Relaxed surfaces of Sc3Al3Ge2Ni (P-62m)

Miller indices refer to the conventional cell with roughly a = 6.7 Å, c = 4.0 Å. A slab's termination, or an adsorbate's site, needn't be the most stable one. Unless it was free, the lattice is the bulk crystal's, which may come from another functional.

A (10-10) slab (9 Al, 6 Ge, 3 Ni and 9 Sc atoms), relaxed in r2SCAN:
27
Lattice="3.9608 0 0 0 6.6464 0 0 0 31.0721" pbc="T T F"
Sc 1.98 1.951 7.58
Ge 0 0.072 7.798
Al 0 4.119 8.392
Sc 1.98 6.031 9.724
Al 0 1.765 9.774
Ni 1.98 3.325 9.849
Al 0 4.115 11.098
Ge 0 0.007 11.706
Sc 1.98 1.978 12.118
Sc 1.98 5.278 13.184
Ge 0 3.311 13.618
Al 0 0.75 14.193
Sc 1.98 2.672 15.536
Al 0 5.07 15.536
Ni 1.98 6.614 15.536
Al 0 0.75 16.88
Ge 0 3.311 17.454
Sc 1.98 5.278 17.889
Sc 1.98 1.978 18.954
Ge 0 0.007 19.366
Al 0 4.115 19.974
Ni 1.98 3.325 21.223
Al 0 1.765 21.299
Sc 1.98 6.031 21.348
Al 0 4.119 22.68
Ge 0 0.072 23.275
Sc 1.98 1.951 23.492

A (11-20) slab (12 Al, 8 Ge, 4 Ni and 12 Sc atoms), relaxed in r2SCAN with the first 13 atoms held:
36
Lattice="3.9608 0 0 0 11.512 0 0 0 27.1932" pbc="T T F"
Ge 0 1.919 11.548
Ni 1.98 5.756 11.548
Ge 0 9.593 11.548
Sc 1.98 0 12.18
Sc 1.98 3.426 12.893
Sc 1.98 8.086 12.893
Al 0 5.756 13.097
Al 0 1.341 14.096
Al 0 10.171 14.096
Ni 1.98 0 14.871
Ge 0 3.837 14.871
Ge 0 7.675 14.871
Sc 1.98 5.756 15.504
Al 0 1.329 7.589
Al 0 10.183 7.589
Ge 0 3.861 8.185
Ge 0 7.651 8.185
Ni 1.98 0 8.328
Sc 1.98 5.756 8.683
Sc 1.98 2.402 9.53
Sc 1.98 9.109 9.53
Al 0 0 9.835
Al 0 4.409 10.72
Al 0 7.103 10.72
Sc 1.98 2.36 16.227
Sc 1.98 9.152 16.227
Al 0 0 16.409
Al 0 4.4 17.425
Al 0 7.112 17.425
Ni 1.98 5.756 18.038
Ge 0 1.92 18.368
Ge 0 9.592 18.368
Sc 1.98 0 18.582
Sc 1.98 3.584 19.432
Sc 1.98 7.928 19.432
Al 0 5.756 19.759

A (21-30) slab (15 Al, 10 Ge, 5 Ni and 15 Sc atoms), relaxed in r2SCAN with the first 18 atoms held:
45
Lattice="3.9608 0 0 0 17.5848 0 0 0 26.3777" pbc="T T F"
Ge 0 15.073 11.365
Sc 1.98 3.798 11.52
Al 0 8.707 11.801
Ge 0 11.305 12.09
Al 0 1.549 12.161
Al 0 6.073 12.308
Sc 1.98 13.308 12.349
Sc 1.98 16.807 12.401
Ni 1.98 7.536 12.815
Ge 0 3.768 13.54
Sc 1.98 10.079 13.696
Al 0 14.988 13.977
Ge 0 0 14.266
Al 0 7.829 14.336
Sc 1.98 2.004 14.524
Al 0 12.353 14.484
Sc 1.98 5.503 14.577
Ni 1.98 13.817 14.991
Al 0 13.788 7.602
Ge 0 16.453 7.7
Sc 1.98 0.715 8.098
Al 0 11.154 8.097
Ni 1.98 12.601 8.56
Ge 0 8.762 9.189
Sc 1.98 15.193 9.313
Al 0 2.452 9.605
Ge 0 5.031 9.912
Sc 1.98 6.982 10.035
Al 0 12.881 10.046
Al 0 17.382 10.112
Sc 1.98 10.449 10.2
Ni 1.98 1.228 10.711
Ge 0 10.085 15.888
Sc 1.98 16.36 15.935
Al 0 3.681 16.153
Sc 1.98 8.237 16.471
Ge 0 6.307 16.604
Al 0 14.121 16.595
Al 0 1.002 16.664
Sc 1.98 11.91 16.673
Ni 1.98 2.477 17.018
Sc 1.98 4.858 17.975
Ge 0 16.361 17.989
Al 0 2.771 18.685
Sc 1.98 0.481 18.782

A (11-21) slab (15 Al, 10 Ge, 5 Ni and 15 Sc atoms), relaxed in r2SCAN with the first 15 atoms held:
45
Lattice="7.7371 0 0 -0.8272 7.6928 0 0 0 26.4424" pbc="T T F"
Sc 4.197 1.186 11.113
Sc 0.73 4.3 11.113
Ge 6.91 1.95 11.355
Ge 1.2 7.079 11.355
Al 3.39 3.774 12.542
Ni 5.069 5.643 12.628
Sc 1.342 1.494 13.113
Al 6.245 0.346 13.307
Al -0.324 6.246 13.307
Sc 6.225 3.443 13.658
Sc 2.758 6.557 13.658
Ge 4.055 1.643 13.901
Ge 1.2 4.208 13.901
Al 5.417 6.031 15.087
Ni 0.187 0.208 15.174
Al 6.328 7.045 7.497
Ni 0.962 1.071 7.837
Al 3.356 1.721 8.104
Al 1.352 3.521 8.104
Sc 4.135 4.603 8.124
Sc 6.402 2.02 8.567
Ge 6.857 4.788 8.648
Sc 1.324 6.581 8.567
Ge 4.027 7.33 8.648
Al 1.407 1.566 10.02
Ni 3.049 3.395 10.15
Sc 6.229 6.935 10.559
Al 5.4 4.002 10.757
Al 3.402 5.797 10.757
Sc 3.37 3.752 15.614
Al 2.523 0.808 15.861
Al 0.533 2.595 15.861
Sc 5.6 1.122 16.219
Sc 0.517 5.688 16.219
Ge 6.066 3.925 16.466
Ge 3.254 6.451 16.466
Ni 2.231 2.484 17.641
Al 0.552 0.614 17.803
Sc 5.442 6.059 18.236
Al 4.531 3.061 18.42
Al 2.559 4.832 18.42
Sc 3.382 0.234 18.712
Sc -0.129 3.387 18.712
Ge 6.035 1.068 19.135
Ge 0.417 6.114 19.135
